Relaxed structures: In0.375Ga0.625Sb/In0.875Ga0.125As0.625Sb0.375 on InAs(001)

Each layer is strained to the substrate's lattice, and an alloy is one quasirandom cell.

A superlattice of the two layers (As15Ga19In29Sb33), relaxed in r2SCAN:
96
Lattice="8.6069 0 0 0 8.6069 0 0 0 38.2727" pbc="T T T"
Ga 8.558 4.246 0.71
Ga 4.356 4.33 0.673
Ga 4.365 8.572 0.748
In 8.571 0.05 0.869
Sb 2.164 4.36 2.185
Sb 6.446 4.361 2.291
Sb 2.295 8.528 2.371
Sb 6.329 8.526 2.477
Ga 2.193 6.388 3.902
In 2.23 2.2 3.952
In 6.388 2.2 4.032
Ga 6.423 6.386 3.98
Sb 0.022 6.431 5.436
Sb 0.028 2.141 5.626
Sb 4.288 6.333 5.558
Sb 4.283 2.254 5.805
In 0.012 4.342 7.288
Ga 4.297 4.362 7.321
In 0.012 8.538 7.285
In 4.296 8.533 7.302
Sb 6.366 4.327 8.937
Sb 2.247 4.327 8.951
Sb 2.151 8.591 9.066
Sb 6.46 8.59 9.05
Ga 2.187 2.196 10.529
Ga 6.421 2.194 10.524
Ga 2.187 6.418 10.538
Ga 6.421 6.419 10.535
Sb 0.002 2.28 12.025
Sb 0.003 6.346 11.988
Sb 4.302 2.165 12.141
Sb 4.3 6.443 12.111
In 0.014 8.591 13.599
Ga 0.006 4.345 13.676
Ga 4.298 4.327 13.694
Ga 4.294 8.584 13.651
Sb 2.145 4.382 15.248
Sb 6.462 4.389 15.217
Sb 6.381 8.529 15.223
Sb 2.228 8.532 15.269
Ga 6.434 6.474 16.845
In 2.145 2.148 16.928
In 6.46 2.144 16.861
Ga 2.17 6.465 16.892
Sb 4.327 6.493 18.436
Sb 8.579 6.529 18.396
Sb 4.335 2.114 18.604
Sb 8.573 2.097 18.634
In 4.366 4.341 20.183
In 8.53 4.384 20.163
In 8.55 8.541 20.392
In 4.349 8.573 20.352
Sb 2.145 4.32 21.795
As 2.162 8.591 21.828
Sb 6.446 4.317 22.01
As 6.429 8.588 22.027
In 2.139 2.072 23.428
In 2.24 6.536 23.433
Ga 6.445 2.058 23.465
Ga 6.372 6.546 23.456
As 4.385 2.125 24.871
As 8.508 2.113 24.884
As 4.398 6.482 24.931
Sb 8.524 6.478 24.967
In 4.341 4.284 26.427
In 4.336 0.021 26.461
In 8.575 4.176 26.536
In 8.582 0.115 26.582
As 2.189 0.045 28.007
As 2.187 4.257 28.004
As 6.421 0.044 28.054
As 6.421 4.259 28.062
In 2.151 6.466 29.495
In 6.456 6.47 29.51
In 2.24 2.138 29.618
In 6.367 2.135 29.631
As 4.311 2.072 31.236
Sb 8.598 2.121 31.28
Sb 4.309 6.504 31.253
Sb 8.6 6.522 31.267
In 4.348 4.177 32.748
In 8.541 4.325 32.936
In 4.333 0.101 32.996
In 8.559 0.021 33.118
As 2.183 0.071 34.531
Sb 2.209 4.263 34.48
As 6.404 0.05 34.7
Sb 6.367 4.271 34.66
In 2.298 6.544 36.028
Ga 6.324 6.549 36.046
In 2.169 2.096 36.207
Ga 6.424 2.078 36.194
Sb 8.524 6.419 37.487
As 8.498 2.19 37.602
As 4.408 6.496 37.604
As 4.405 2.111 37.68
